Relaxed structures from a DFT study of gaseous Ru(PF3)2; name: bis(trifluorophosphine)ruthenium

They can include metastable forms and fragments. An ion may have rearranged or come apart. Learned potentials proposed many of the starting structures.

The neutral form of Ru(PF3)2 (6 F, 2 P and 1 Ru atoms, triplet), relaxed in ωB97X-D3(BJ):
9
pbc="F F F"
Ru -0.169 0.661 1.519
F -2.347 -1.835 1.126
P -1.289 -0.86 0.48
F -0.465 -1.963 -0.275
F -2.169 -0.4 -0.737
F 0.664 1.173 -1.519
P 1.243 1.039 -0.066
F 2.231 2.267 -0.152
F 2.3 -0.081 -0.375

The cation of Ru(PF3)2 (6 F, 2 P and 1 Ru atoms, charge +1, doublet), relaxed in ωB97X-D3(BJ):
9
pbc="F F F"
Ru -0.178 0.684 1.519
F -2.3 -1.551 1.189
P -1.155 -0.878 0.415
F -0.316 -2.089 -0.019
F -1.844 -0.507 -0.906
F 0.498 1.456 -1.483
P 1.124 0.993 -0.16
F 2.187 2.078 0.083
F 1.985 -0.186 -0.637

The anion of Ru(PF3)2 (6 F, 2 P and 1 Ru atoms, charge -1, doublet), relaxed in ωB97X-D3(BJ):
9
pbc="F F F"
Ru -0.108 0.546 1.329
F -2.668 -1.772 1.161
P -1.368 -0.959 0.584
F -0.673 -2.321 0.079
F -2.113 -0.666 -0.812
F 0.786 1.624 -1.522
P 1.323 1.172 -0.074
F 2.491 2.32 -0.094
F 2.33 0.057 -0.65
